Relaxed structures from a DFT study of one W atom on free-standing pristine monolayer h-BN

They can include metastable forms and reference structures, such as a clean host or a free molecule. Learned potentials proposed many of the starting structures, and made any amorphous part.

A slab (B36N36W), relaxed in r2SCAN+rVV10:
73
Lattice="14.9964 0 0 -7.4982 12.9873 0 0 0 14" pbc="T T F"
N 1.268 0.712 5.627
N 3.766 0.712 5.628
N 6.264 0.712 5.63
N 8.763 0.712 5.63
N 11.26 0.712 5.629
N 13.762 0.712 5.645
B 0.023 1.438 5.645
B 2.518 1.435 5.63
B 5.015 1.434 5.631
B 7.513 1.434 5.632
B 10.011 1.435 5.631
B 12.505 1.438 5.645
N 0.017 2.88 5.629
N 2.516 2.877 5.632
N 5.015 2.877 5.633
N 7.514 2.877 5.633
N 10.013 2.877 5.633
N 12.512 2.88 5.629
B -1.234 3.601 5.63
B 1.267 3.6 5.631
B 3.766 3.599 5.633
B 6.264 3.599 5.634
B 8.763 3.599 5.634
B 11.261 3.6 5.631
N -1.234 5.042 5.628
N 1.266 5.042 5.63
N 3.765 5.042 5.633
N 6.264 5.041 5.634
N 8.763 5.042 5.633
N 11.263 5.042 5.63
B -2.484 5.764 5.629
B 0.016 5.764 5.629
B 2.516 5.763 5.632
B 5.015 5.763 5.634
B 7.514 5.763 5.634
B 10.013 5.763 5.632
N -2.484 7.206 5.629
N 0.016 7.206 5.629
N 2.515 7.206 5.631
N 5.015 7.206 5.633
N 7.514 7.206 5.633
N 10.013 7.206 5.63
B -3.733 7.927 5.629
B -1.234 7.928 5.629
B 1.265 7.928 5.63
B 3.765 7.927 5.632
B 6.264 7.927 5.633
B 8.764 7.927 5.631
N -3.733 9.37 5.628
N -1.234 9.37 5.628
N 1.265 9.37 5.629
N 3.764 9.37 5.63
N 6.264 9.37 5.632
N 8.764 9.37 5.628
B -4.983 10.091 5.627
B -2.484 10.092 5.628
B 0.015 10.092 5.629
B 2.515 10.091 5.629
B 5.014 10.089 5.63
B 7.515 10.089 5.629
N -4.982 11.535 5.625
N -2.484 11.535 5.628
N 0.015 11.535 5.629
N 2.514 11.535 5.628
N 5.013 11.533 5.628
N 7.516 11.533 5.627
B 6.264 12.248 5.645
B -6.23 12.255 5.628
B -3.733 12.256 5.628
B -1.234 12.257 5.629
B 1.264 12.256 5.629
B 3.762 12.255 5.63
W 13.782 0.701 8.375

A slab (B36N36W, net moment 4 μB), relaxed in r2SCAN+rVV10:
73
Lattice="14.9964 0 0 -7.4982 12.9873 0 0 0 14" pbc="T T F"
N 1.25 0.7 5.629
N 3.749 0.701 5.628
N 6.247 0.702 5.63
N 8.746 0.702 5.63
N 11.245 0.701 5.628
N 13.744 0.7 5.628
B -0.001 1.415 5.645
B 2.5 1.422 5.63
B 4.998 1.423 5.63
B 7.497 1.423 5.631
B 9.995 1.423 5.629
B 12.493 1.422 5.629
N -0.001 2.866 5.644
N 2.501 2.866 5.628
N 4.998 2.866 5.63
N 7.497 2.866 5.632
N 9.995 2.866 5.63
N 12.493 2.866 5.628
B -1.258 3.592 5.645
B 1.256 3.592 5.645
B 3.751 3.588 5.631
B 6.248 3.588 5.633
B 8.746 3.588 5.632
B 11.243 3.588 5.631
N -1.252 5.034 5.627
N 1.249 5.034 5.627
N 3.748 5.031 5.632
N 6.247 5.031 5.634
N 8.746 5.031 5.634
N 11.245 5.031 5.632
B -2.503 5.754 5.63
B -0.001 5.755 5.628
B 2.5 5.754 5.63
B 4.998 5.753 5.634
B 7.497 5.752 5.635
B 9.996 5.753 5.634
N -2.501 7.196 5.629
N -0.001 7.196 5.626
N 2.499 7.196 5.629
N 4.998 7.195 5.634
N 7.497 7.195 5.636
N 9.996 7.195 5.634
B -3.751 7.917 5.632
B -1.251 7.918 5.629
B 1.249 7.918 5.628
B 3.748 7.917 5.632
B 6.247 7.917 5.635
B 8.746 7.917 5.635
N -3.75 9.36 5.632
N -1.251 9.36 5.629
N 1.248 9.36 5.629
N 3.748 9.36 5.631
N 6.247 9.36 5.634
N 8.747 9.36 5.635
B -5 10.081 5.633
B -2.501 10.081 5.631
B -0.001 10.082 5.629
B 2.498 10.081 5.63
B 4.997 10.081 5.632
B 7.497 10.08 5.635
N -5 11.524 5.631
N -2.501 11.524 5.63
N -0.001 11.524 5.63
N 2.498 11.524 5.629
N 4.997 11.524 5.63
N 7.497 11.524 5.633
B -6.249 12.243 5.632
B -3.75 12.245 5.63
B -1.251 12.246 5.63
B 1.248 12.246 5.63
B 3.747 12.245 5.629
B 6.246 12.243 5.631
W -0.002 2.881 8.374

A slab (B36N36W, net moment 4 μB), relaxed in r2SCAN+rVV10:
73
Lattice="14.9964 0 0 -7.4982 12.9873 0 0 0 14" pbc="T T F"
N 1.248 0.72 5.644
N 3.751 0.72 5.628
N 6.248 0.721 5.628
N 8.747 0.721 5.629
N 11.245 0.721 5.627
N 13.743 0.72 5.627
B -0.009 1.446 5.645
B 2.506 1.446 5.645
B 5 1.443 5.629
B 7.498 1.443 5.63
B 9.996 1.443 5.63
B 12.493 1.443 5.629
N -0.002 2.888 5.626
N 2.499 2.888 5.626
N 4.998 2.886 5.631
N 7.497 2.885 5.632
N 9.996 2.885 5.632
N 12.495 2.886 5.631
B -1.253 3.609 5.628
B 1.248 3.61 5.627
B 3.75 3.609 5.629
B 6.248 3.607 5.633
B 8.747 3.607 5.633
B 11.245 3.607 5.632
N 6.247 5.05 5.632
N 8.747 5.05 5.634
N 11.246 5.05 5.632
N -1.251 5.051 5.627
N 1.248 5.051 5.625
N 3.748 5.051 5.627
B -2.501 5.772 5.63
B -0.002 5.772 5.627
B 2.499 5.772 5.627
B 4.998 5.772 5.63
B 7.497 5.771 5.633
B 9.996 5.771 5.633
N -2.501 7.214 5.629
N -0.001 7.215 5.627
N 2.498 7.215 5.627
N 4.998 7.214 5.629
N 7.497 7.214 5.632
N 9.996 7.214 5.632
B -3.75 7.935 5.631
B -1.251 7.936 5.628
B 1.248 7.936 5.627
B 3.748 7.936 5.628
B 6.247 7.935 5.63
B 8.747 7.935 5.633
N -3.75 9.378 5.628
N -1.251 9.379 5.627
N 1.248 9.379 5.626
N 3.748 9.379 5.627
N 6.247 9.378 5.628
N 8.747 9.378 5.631
B -4.999 10.098 5.63
B -2.5 10.1 5.628
B -0.001 10.1 5.627
B 2.498 10.1 5.627
B 4.997 10.1 5.627
B 7.496 10.098 5.629
N -4.998 11.542 5.628
N -2.5 11.543 5.626
N -0.001 11.543 5.627
N 2.498 11.543 5.627
N 4.997 11.543 5.625
N 7.495 11.542 5.627
B -6.25 12.256 5.643
B -3.748 12.264 5.628
B -1.25 12.265 5.628
B 1.248 12.265 5.628
B 3.747 12.265 5.627
B 6.245 12.264 5.628
W 1.246 0.78 8.375

A slab (B36N36W, net moment 4 μB), relaxed in r2SCAN+rVV10:
73
Lattice="14.9964 0 0 -7.4982 12.9873 0 0 0 14" pbc="T T F"
N 1.241 0.726 5.637
N 3.743 0.726 5.627
N 6.24 0.726 5.64
N 8.739 0.726 5.647
N 11.237 0.726 5.639
N 13.735 0.725 5.626
B 4.992 1.448 5.636
B 7.49 1.448 5.647
B 9.988 1.448 5.647
B 12.485 1.448 5.635
B -0.016 1.452 5.642
B 2.498 1.452 5.64
N -0.01 2.894 5.626
N 2.491 2.893 5.625
N 4.99 2.891 5.64
N 12.487 2.891 5.641
B -1.261 3.614 5.636
B 1.241 3.615 5.629
B 3.742 3.614 5.635
B 6.24 3.613 5.648
B 11.237 3.613 5.649
N -1.259 5.056 5.64
N 1.24 5.056 5.633
N 3.74 5.056 5.639
N 6.24 5.055 5.65
B -2.509 5.777 5.648
B -0.01 5.778 5.64
B 2.491 5.778 5.639
B 4.99 5.777 5.646
N -2.509 7.22 5.649
N -0.009 7.22 5.645
N 2.49 7.22 5.643
N 4.99 7.22 5.646
B -3.758 7.941 5.649
B -1.259 7.941 5.648
B 1.241 7.941 5.646
B 3.74 7.941 5.645
B 6.239 7.941 5.646
B 8.739 7.94 5.649
N -3.758 9.384 5.642
N -1.259 9.384 5.646
N 1.241 9.384 5.647
N 3.74 9.384 5.643
N 6.239 9.383 5.639
N 8.739 9.384 5.641
B -5.007 10.103 5.637
B -2.508 10.105 5.642
B -0.009 10.106 5.647
B 2.49 10.106 5.645
B 4.989 10.105 5.639
B 7.488 10.103 5.635
N -5.006 11.547 5.627
N -2.508 11.548 5.636
N -0.009 11.549 5.645
N 2.49 11.549 5.644
N 4.989 11.548 5.633
N 7.487 11.547 5.626
B -6.258 12.262 5.64
B -3.756 12.269 5.631
B -1.258 12.27 5.641
B 1.241 12.27 5.646
B 3.739 12.27 5.639
B 6.237 12.269 5.629
N 7.489 2.891 5.65
N 9.988 2.891 5.651
B 8.739 3.612 5.654
N 8.739 5.055 5.656
N 11.238 5.055 5.652
B 7.489 5.777 5.653
B 9.988 5.777 5.655
N 7.489 7.22 5.65
N 9.988 7.22 5.652
W 1.191 0.757 8.375

A slab (B36N36W), relaxed in r2SCAN+rVV10:
73
Lattice="14.9964 0 0 -7.4982 12.9873 0 0 0 14" pbc="T T F"
N 10.007 7.178 5.725
B -3.733 7.908 5.722
N -3.717 9.35 5.733
N -2.48 7.205 5.781
B 8.755 7.883 5.787
N 8.771 9.322 5.812
B -4.968 10.048 5.813
N 11.245 5.041 5.943
B 9.994 5.741 5.853
B -2.502 5.773 5.934
N 7.496 7.173 5.894
B -1.228 7.928 5.884
N -1.218 9.373 5.898
B -2.472 10.086 5.86
N 8.742 5.018 5.958
B 7.488 5.731 5.981
N 0.021 7.214 6.019
B 6.247 7.891 6.018
N -4.949 11.477 5.988
N -2.471 11.527 5.995
B 8.741 3.583 6.133
N 6.236 5.015 6.131
N 4.997 7.176 6.113
B 1.271 7.936 6.098
N 6.26 9.335 6.094
N 1.282 9.382 6.123
B 7.534 10.004 6.058
B 0.029 10.096 6.058
B -3.723 12.235 6.104
B -1.224 12.249 6.124
N 6.253 0.7 6.219
N 7.487 2.863 6.204
B 6.227 3.575 6.224
N -1.263 5.086 6.168
B 4.985 5.729 6.185
B 0.005 5.781 6.19
N 2.51 7.2 6.165
B 3.761 7.918 6.16
N 3.773 9.367 6.219
N 0.034 11.536 6.154
N 3.742 0.684 6.341
N 8.766 0.712 6.335
B 4.993 1.412 6.302
B 7.506 1.423 6.252
N 9.993 2.879 6.275
B 11.229 3.631 6.255
N 3.732 5.01 6.332
B 2.497 5.756 6.282
B 2.533 10.107 6.254
B 5.025 10.08 6.278
B 1.283 12.258 6.311
N 4.971 2.854 6.352
N 1.244 5.051 6.383
N 7.57 11.408 6.364
N 2.548 11.551 6.403
B -6.153 12.124 6.384
B 10.013 1.44 6.463
B 3.707 3.562 6.462
N 5.045 11.513 6.574
B 3.795 12.281 6.636
B 2.494 1.368 6.691
N 2.445 2.841 6.719
N 12.443 2.987 6.654
B -1.316 3.748 6.673
N 11.255 0.748 6.791
B 1.215 3.655 6.79
N 1.377 0.468 6.941
B 6.356 12.02 6.881
B 12.357 1.633 7.202
N -0.094 3.185 7.213
B -0.408 2.104 8.06
N 13.385 1.365 8.162
W -0.007 0.149 8.278

A slab (B36N36W), relaxed in r2SCAN+rVV10:
73
Lattice="14.9964 0 0 -7.4982 12.9873 0 0 0 14" pbc="T T F"
N -4.933 11.496 5.34
N 3.802 0.704 5.429
N -3.707 9.356 5.433
B -4.953 10.064 5.407
N -2.449 11.528 5.414
B -6.161 12.209 5.419
B -3.694 12.246 5.378
N 1.354 0.642 5.494
N 6.287 0.713 5.517
B 2.554 1.415 5.538
B 5.039 1.433 5.504
N 10.018 7.206 5.536
B -3.721 7.92 5.521
B 8.769 7.921 5.521
N -1.211 9.368 5.532
N 8.779 9.362 5.475
B -2.457 10.084 5.452
B 7.531 10.074 5.547
N 7.542 11.529 5.546
B -1.205 12.257 5.498
B 7.528 1.44 5.618
N 5.01 2.876 5.576
N 7.51 2.882 5.639
B 6.259 3.6 5.608
N 6.259 5.044 5.619
N 8.757 5.048 5.647
B 5.01 5.762 5.645
B 7.509 5.766 5.607
B 10.007 5.769 5.635
N -2.475 7.209 5.606
N 5.017 7.209 5.638
N 7.514 7.21 5.568
B -1.221 7.927 5.606
B 6.265 7.931 5.596
N 1.287 9.378 5.64
N 6.274 9.381 5.597
B 0.038 10.096 5.582
N 0.041 11.539 5.576
N 8.775 0.722 5.705
N 2.498 2.857 5.714
B 3.753 3.59 5.655
B 8.755 3.606 5.72
N 3.759 5.035 5.688
N 11.252 5.058 5.743
B -2.493 5.777 5.738
B 2.512 5.76 5.729
N 0.026 7.206 5.684
N 2.523 7.208 5.694
B 1.277 7.932 5.672
B 3.772 7.937 5.667
N 3.784 9.387 5.674
B 2.534 10.11 5.682
B 5.03 10.118 5.655
N 2.54 11.555 5.746
N 5.041 11.579 5.722
B 1.285 12.267 5.684
B 6.295 12.271 5.685
N 1.26 5.033 5.815
B 0.012 5.764 5.79
B 10.01 1.446 5.905
N 9.994 2.893 5.885
B 1.249 3.586 5.898
N -1.25 5.062 5.856
B 3.778 12.296 5.893
B 11.233 3.631 5.95
N 11.241 0.728 6.14
N -0.034 2.924 6.143
B -1.289 3.642 6.09
N 12.454 2.944 6.255
W -0.201 1.044 6.597
B 12.338 1.533 6.686
N 13.091 1.138 7.857
B 14.156 1.034 8.66

A slab (B36N36W), relaxed in r2SCAN+rVV10:
73
Lattice="14.9964 0 0 -7.4982 12.9873 0 0 0 14" pbc="T T F"
W 12.448 2.918 5.625
N 1.267 0.711 8.37
N 3.766 0.711 8.369
N 6.265 0.711 8.371
N 8.764 0.711 8.375
N 11.262 0.709 8.373
N 13.765 0.709 8.37
B 0.019 1.431 8.368
B 2.517 1.433 8.368
B 5.016 1.433 8.369
B 7.514 1.433 8.372
B 10.012 1.431 8.373
B 12.514 1.424 8.355
N 0.02 2.875 8.369
N 2.517 2.876 8.369
N 5.016 2.876 8.369
N 7.514 2.876 8.372
N 10.011 2.875 8.374
N 12.514 2.876 8.356
B -1.225 3.601 8.355
B 1.269 3.598 8.368
B 3.767 3.597 8.367
B 6.265 3.597 8.369
B 8.762 3.598 8.371
B 11.257 3.601 8.355
N -1.232 5.043 8.373
N 1.267 5.04 8.368
N 3.766 5.04 8.367
N 6.265 5.04 8.367
N 8.764 5.04 8.369
N 11.263 5.043 8.374
B -2.482 5.764 8.373
B 0.019 5.764 8.371
B 2.517 5.762 8.367
B 5.016 5.762 8.366
B 7.514 5.762 8.367
B 10.013 5.764 8.371
N -2.483 7.206 8.375
N 0.017 7.206 8.373
N 2.517 7.205 8.368
N 5.016 7.205 8.366
N 7.515 7.205 8.367
N 10.014 7.206 8.372
B -3.733 7.927 8.372
B -1.232 7.927 8.373
B 1.267 7.927 8.37
B 3.766 7.926 8.367
B 6.265 7.926 8.366
B 8.764 7.927 8.369
N -3.732 9.369 8.371
N -1.233 9.369 8.373
N 1.267 9.369 8.371
N 3.766 9.369 8.368
N 6.265 9.369 8.367
N 8.765 9.369 8.369
B -4.982 10.091 8.369
B -2.483 10.091 8.371
B 0.017 10.091 8.372
B 2.516 10.09 8.37
B 5.016 10.09 8.367
B 7.515 10.09 8.368
N -4.982 11.534 8.369
N -2.483 11.534 8.371
N 0.017 11.534 8.373
N 2.516 11.533 8.373
N 5.016 11.533 8.368
N 7.516 11.533 8.369
B -6.231 12.255 8.369
B -3.732 12.255 8.369
B -1.233 12.255 8.371
B 1.266 12.254 8.373
B 3.765 12.253 8.371
B 6.266 12.253 8.368

A slab (B36N36W, net moment 4 μB), relaxed in r2SCAN+rVV10:
73
Lattice="14.9964 0 0 -7.4982 12.9873 0 0 0 14" pbc="T T F"
N 1.252 0.721 5.637
N 3.749 0.722 5.627
N 6.248 0.722 5.623
N 8.746 0.722 5.629
N 11.243 0.721 5.639
B 2.501 1.444 5.633
B 4.998 1.444 5.626
B 7.497 1.444 5.627
B 9.994 1.444 5.635
N 0 2.889 5.638
N 2.499 2.887 5.633
N 4.998 2.887 5.626
N 7.497 2.887 5.627
N 9.996 2.887 5.635
N 12.495 2.889 5.639
B -1.251 3.611 5.637
B 1.251 3.61 5.634
B 3.749 3.608 5.629
B 6.248 3.608 5.626
B 8.746 3.608 5.63
B 11.244 3.61 5.635
N -1.251 5.052 5.629
N 1.249 5.052 5.628
N 3.748 5.051 5.626
N 6.248 5.051 5.625
N 8.747 5.051 5.627
N 11.246 5.052 5.629
B -2.501 5.773 5.627
B -0.001 5.773 5.627
B 2.499 5.773 5.626
B 4.998 5.772 5.626
B 7.497 5.772 5.626
B 9.996 5.773 5.627
N -2.5 7.216 5.622
N -0.001 7.216 5.622
N 2.498 7.216 5.624
N 4.998 7.215 5.627
N 7.497 7.215 5.627
N 9.997 7.216 5.624
B -3.75 7.937 5.622
B -1.251 7.937 5.62
B 1.249 7.937 5.622
B 3.748 7.936 5.627
B 6.248 7.936 5.63
B 8.747 7.936 5.627
N -3.75 9.38 5.621
N -1.251 9.38 5.618
N 1.249 9.38 5.622
N 3.748 9.379 5.629
N 6.248 9.379 5.635
N 8.748 9.379 5.628
B -4.999 10.101 5.626
B -2.5 10.102 5.62
B -0.001 10.102 5.62
B 2.498 10.101 5.627
B 4.997 10.099 5.635
B 7.498 10.099 5.635
N -4.999 11.544 5.627
N -2.5 11.545 5.621
N -0.001 11.545 5.621
N 2.498 11.544 5.629
N 4.996 11.543 5.639
N 7.499 11.543 5.638
B -6.247 12.265 5.636
B -3.749 12.266 5.625
B -1.251 12.266 5.622
B 1.248 12.266 5.627
B 3.746 12.265 5.637
N 13.746 0.722 5.66
B 0.007 1.448 5.658
B 12.488 1.448 5.659
B 6.248 12.258 5.659
W 13.75 0.707 8.382

A slab (B36N36W), relaxed in r2SCAN+rVV10:
73
Lattice="14.9964 0 0 -7.4982 12.9873 0 0 0 14" pbc="T T F"
N 9.97 7.243 5.726
N -2.51 7.259 5.736
B -3.767 7.966 5.724
N 11.208 5.101 5.813
B -2.53 5.827 5.814
B 9.954 5.806 5.789
N -3.749 9.403 5.781
N 8.709 5.071 5.896
B -1.25 7.97 5.864
B 8.719 7.95 5.853
N -1.24 9.412 5.902
N 8.737 9.384 5.942
B -5 10.1 5.934
B -2.497 10.126 5.886
B 8.707 3.631 6.021
N -1.284 5.129 5.987
B 7.457 5.785 5.982
N -0.002 7.25 5.999
N 7.466 7.228 5.958
N -2.491 11.564 6.02
N 7.463 2.905 6.116
N 9.964 2.919 6.096
B 11.18 3.688 6.057
N 6.211 5.059 6.132
B -0.014 5.811 6.106
B 6.222 7.944 6.133
B 1.247 7.969 6.128
B 0.009 10.131 6.062
N 0.017 11.572 6.126
B -1.241 12.286 6.1
N 6.24 0.74 6.167
N 8.748 0.75 6.222
B 7.487 1.463 6.162
B 6.204 3.618 6.187
B 4.959 5.772 6.225
N 2.483 7.231 6.223
N 4.973 7.218 6.205
N 1.258 9.414 6.159
N -4.975 11.516 6.167
B -3.74 12.266 6.189
B 4.983 1.45 6.282
B 9.991 1.477 6.28
N 4.955 2.893 6.333
N 1.213 5.065 6.343
B 2.468 5.784 6.304
B 3.735 7.955 6.254
N 3.749 9.402 6.337
N 6.239 9.381 6.273
B 2.508 10.135 6.315
B 7.509 10.075 6.253
B 1.27 12.293 6.258
N 3.746 0.718 6.382
N 12.415 3.016 6.358
B -1.325 3.761 6.38
N 3.707 5.044 6.354
N 2.529 11.584 6.406
B 3.688 3.595 6.464
B 5.003 10.117 6.463
N 11.243 0.778 6.576
B 3.784 12.299 6.637
N 2.433 2.862 6.719
B 1.182 3.642 6.691
N 7.558 11.448 6.652
B -6.161 12.14 6.671
B 2.522 1.39 6.788
N 5.024 11.539 6.79
B 12.337 1.661 6.879
N -0.157 3.124 6.938
N 1.46 0.492 7.211
B 6.343 12.051 7.2
B 0.367 0.761 8.057
N 14.121 0.089 8.159
W -1.125 2.087 8.276

A slab (B36N36W), relaxed in r2SCAN+rVV10:
73
Lattice="14.9964 0 0 -7.4982 12.9873 0 0 0 14" pbc="T T F"
N -1.259 5.133 5.347
B -1.255 3.713 5.417
N 1.261 5.106 5.429
B -2.509 5.832 5.419
B 0.01 5.831 5.382
N -2.5 7.265 5.448
N 0.01 7.268 5.422
N -0.016 3.016 5.476
B 1.253 3.669 5.531
N 11.248 5.087 5.49
B 2.511 5.814 5.508
B 9.995 5.799 5.537
N 2.511 7.254 5.525
B -3.75 7.97 5.537
B -1.244 7.983 5.463
B 1.264 7.981 5.506
N -1.241 9.42 5.544
N 7.502 2.905 5.647
N 10.011 2.908 5.607
N 12.507 2.932 5.552
B 8.751 3.626 5.608
B 11.241 3.65 5.558
N 3.745 5.067 5.581
N 6.248 5.064 5.629
N 8.751 5.068 5.582
B 4.998 5.786 5.616
B 7.498 5.786 5.62
N 5.001 7.229 5.65
N 10 7.238 5.553
B 3.761 7.966 5.627
N -3.742 9.405 5.622
N 1.265 9.419 5.585
B -2.494 10.132 5.62
B 0.013 10.138 5.592
N 0.016 11.578 5.649
N 6.253 0.747 5.702
N 8.771 0.749 5.681
N 11.297 0.741 5.724
B 4.993 1.461 5.736
B 7.509 1.464 5.675
B 10.027 1.463 5.661
B 12.523 1.48 5.683
N 2.473 2.901 5.712
N 4.99 2.904 5.694
B 3.736 3.621 5.659
B 6.245 3.623 5.653
N 7.501 7.225 5.662
B 6.25 7.945 5.733
B 8.75 7.948 5.652
N 3.762 9.405 5.715
B 2.518 10.132 5.693
N -2.495 11.572 5.696
B -1.241 12.292 5.682
B 1.274 12.293 5.689
N 3.739 0.741 5.822
N 8.756 9.381 5.759
B -4.992 10.106 5.753
N 2.528 11.575 5.753
B -3.751 12.281 5.8
B 2.479 1.455 5.9
N 6.252 9.374 5.898
B 5.006 10.112 5.915
N -4.99 11.539 5.869
B 3.788 12.277 5.898
B 7.511 10.079 5.964
N 1.264 0.676 6.145
N 5 11.537 6.146
B -6.239 12.217 6.1
N 7.526 11.48 6.266
W -0.45 1.475 6.588
B 6.246 12.088 6.691
N 6.277 12.945 7.857
B 14.213 0.939 8.653

A slab (B36N36W, net moment 4 μB), relaxed in r2SCAN+rVV10:
73
Lattice="14.9964 0 0 -7.4982 12.9873 0 0 0 14" pbc="T T F"
W 13.777 0.735 5.622
N 1.263 0.724 8.376
N 3.761 0.725 8.373
N 6.259 0.725 8.371
N 8.758 0.725 8.372
N 11.255 0.724 8.375
N 13.757 0.725 8.364
B 2.513 1.447 8.373
B 5.01 1.447 8.37
B 7.508 1.447 8.369
B 10.006 1.447 8.372
B 0.018 1.45 8.361
B 12.501 1.45 8.361
N 0.012 2.892 8.378
N 2.511 2.89 8.371
N 5.01 2.889 8.368
N 7.509 2.889 8.367
N 10.008 2.89 8.369
N 12.507 2.892 8.376
B -1.239 3.614 8.376
B 1.262 3.613 8.374
B 3.761 3.611 8.368
B 6.259 3.611 8.366
B 8.758 3.611 8.366
B 11.256 3.613 8.372
N -1.239 5.055 8.376
N 1.261 5.055 8.375
N 3.76 5.054 8.369
N 6.259 5.054 8.365
N 8.758 5.054 8.366
N 11.258 5.055 8.372
B -2.489 5.776 8.373
B 0.011 5.776 8.375
B 2.511 5.776 8.371
B 5.01 5.775 8.367
B 7.509 5.775 8.365
B 10.008 5.776 8.368
N -2.489 7.219 8.373
N 0.011 7.219 8.374
N 2.51 7.218 8.372
N 5.01 7.218 8.368
N 7.509 7.218 8.366
N 10.008 7.218 8.369
B -3.738 7.94 8.371
B -1.239 7.94 8.373
B 1.261 7.94 8.373
B 3.76 7.939 8.371
B 6.259 7.939 8.367
B 8.759 7.939 8.368
N -3.738 9.383 8.372
N -1.239 9.383 8.374
N 1.26 9.383 8.374
N 3.759 9.382 8.373
N 6.259 9.382 8.369
N 8.759 9.382 8.371
B -4.988 10.104 8.372
B -2.488 10.104 8.372
B 0.011 10.104 8.374
B 2.51 10.104 8.374
B 5.009 10.102 8.372
B 7.51 10.102 8.371
N -4.987 11.547 8.375
N -2.488 11.547 8.373
N 0.011 11.547 8.374
N 2.509 11.547 8.376
N 5.008 11.545 8.375
N 7.511 11.545 8.375
B -6.235 12.268 8.374
B -3.737 12.269 8.373
B -1.239 12.269 8.372
B 1.26 12.269 8.374
B 3.758 12.268 8.375
B 6.259 12.261 8.36
